Relaxed structures from a DFT study of one Rh atom on free-standing monolayer 1H-MoS2 with one S vacancy in the upper face, at 6% biaxial tension

They can include metastable forms and reference structures, such as a clean host or a free molecule. Learned potentials proposed many of the starting structures, and made any amorphous part.

A slab (Mo27RhS53, net moment 3 μB), relaxed in r2SCAN+rVV10:
81
Lattice="15.1323 8.7367 0 -15.1323 8.7367 0 0 0 17" pbc="T T F"
Rh 0.007 0.025 6.938
S -5.035 2.909 7.037
S 5.034 2.908 7.039
S -10.086 5.823 7.043
S -6.718 5.822 7.03
S -3.355 5.83 7.033
S -0.001 5.836 7.046
S 3.354 5.83 7.034
S 6.717 5.821 7.03
S 10.085 5.823 7.042
S -8.41 8.73 7.032
S -5.044 8.739 7.029
S -1.682 8.75 7.032
S 1.681 8.749 7.032
S 5.043 8.739 7.029
S 8.409 8.73 7.031
S -6.734 11.646 7.03
S 6.733 11.646 7.029
S -3.369 11.657 7.032
S -0.001 11.661 7.04
S 3.367 11.657 7.033
S -1.657 2.89 7.054
S 1.655 2.89 7.055
S -11.805 8.727 7.055
S 11.805 8.73 7.053
S -1.668 14.596 7.054
S 1.668 14.595 7.054
Mo -6.718 3.88 8.529
Mo -3.357 3.893 8.538
Mo -0.001 3.894 8.543
Mo 3.356 3.893 8.539
Mo 6.717 3.88 8.53
Mo -8.398 6.79 8.532
Mo -5.039 6.798 8.529
Mo -1.683 6.812 8.534
Mo 1.681 6.812 8.535
Mo 5.038 6.798 8.529
Mo 8.397 6.79 8.531
Mo 11.768 6.794 8.542
Mo -10.085 9.699 8.539
Mo -6.728 9.704 8.529
Mo -3.367 9.715 8.53
Mo 0 9.719 8.532
Mo 3.366 9.715 8.53
Mo 6.728 9.704 8.528
Mo 10.085 9.7 8.537
Mo -5.055 12.616 8.532
Mo -1.691 12.622 8.54
Mo 1.69 12.622 8.54
Mo 5.055 12.615 8.533
Mo 3.364 15.529 8.543
Mo -1.711 0.988 8.575
Mo 1.706 0.986 8.574
Mo 0 15.496 8.577
S -5.041 2.912 10.028
S 5.04 2.912 10.029
S -10.073 5.816 10.033
S -6.716 5.821 10.029
S -3.362 5.838 10.032
S -0.001 5.847 10.034
S 3.36 5.838 10.032
S 6.716 5.822 10.029
S 10.074 5.818 10.032
S -8.4 8.73 10.031
S -5.046 8.739 10.028
S 5.045 8.739 10.028
S 8.4 8.73 10.029
S -1.684 8.752 10.032
S 1.683 8.752 10.032
S -6.735 11.644 10.029
S -3.375 11.649 10.032
S 3.374 11.648 10.033
S 6.735 11.643 10.029
S -0.001 11.655 10.032
S -0.002 17.47 10.021
S -1.692 2.934 10.057
S 1.689 2.934 10.057
S -11.749 8.735 10.059
S 11.747 8.736 10.059
S -1.693 14.543 10.061
S 1.692 14.543 10.062

A slab (Mo27S53), relaxed in r2SCAN+rVV10:
80
Lattice="15.1323 8.7367 0 -15.1323 8.7367 0 0 0 17" pbc="T T F"
S -5.06 2.92 7.02
S -1.711 3.01 6.973
S 1.748 3.009 6.974
S -10.052 5.802 7.018
S -6.709 5.818 7.014
S 0.019 5.834 7.019
S 6.746 5.817 7.015
S -3.364 5.853 7.008
S 3.401 5.853 7.008
S -11.633 8.712 6.973
S -8.344 8.722 7.008
S -5.026 8.725 7.016
S -1.666 8.721 7.015
S 1.703 8.721 7.015
S 5.062 8.725 7.016
S 8.381 8.721 7.008
S 11.67 8.711 6.973
S -6.702 11.636 7.015
S -3.369 11.6 7.008
S 0.018 11.598 7.021
S 3.406 11.6 7.008
S 6.739 11.636 7.014
S -10.036 11.657 7.021
S -5.044 14.539 7.019
S -1.733 14.453 6.974
S 1.77 14.454 6.973
S -15.114 8.725 7.682
Mo -1.906 1.099 8.418
Mo -13.191 9.835 8.418
Mo 0.018 15.241 8.418
Mo -6.726 3.882 8.516
Mo -3.373 3.931 8.513
Mo 0.019 3.898 8.51
Mo 3.41 3.931 8.513
Mo -11.728 6.77 8.509
Mo -8.372 6.787 8.516
Mo -5.034 6.795 8.521
Mo -1.674 6.796 8.517
Mo 1.711 6.796 8.517
Mo 5.071 6.795 8.522
Mo 8.408 6.787 8.517
Mo -10.004 9.69 8.512
Mo -6.693 9.697 8.521
Mo -3.35 9.683 8.522
Mo 0.018 9.674 8.517
Mo 3.387 9.683 8.521
Mo 6.73 9.697 8.521
Mo 10.04 9.69 8.513
Mo -8.37 12.618 8.517
Mo -5.031 12.591 8.517
Mo -1.701 12.553 8.513
Mo 1.738 12.553 8.512
Mo 5.068 12.592 8.516
Mo -3.368 15.506 8.51
S -5.048 2.913 10.005
S -1.704 2.929 10.002
S 1.741 2.929 10.002
S -10.062 5.808 10.007
S -6.711 5.817 10.024
S -3.36 5.842 10.026
S 0.018 5.822 10.008
S 3.397 5.842 10.026
S 6.748 5.816 10.025
S -11.705 8.745 10.002
S -8.356 8.724 10.025
S -5.026 8.725 10.027
S -1.664 8.72 10.025
S 1.701 8.72 10.025
S 5.062 8.725 10.027
S 8.392 8.724 10.026
S 11.742 8.746 10.002
S -10.048 11.649 10.006
S -6.702 11.638 10.025
S -3.362 11.609 10.026
S 0.019 11.612 10.006
S 3.398 11.609 10.025
S 6.738 11.639 10.024
S -5.034 14.545 10.008
S -1.667 14.499 10.002
S 1.705 14.5 10.002
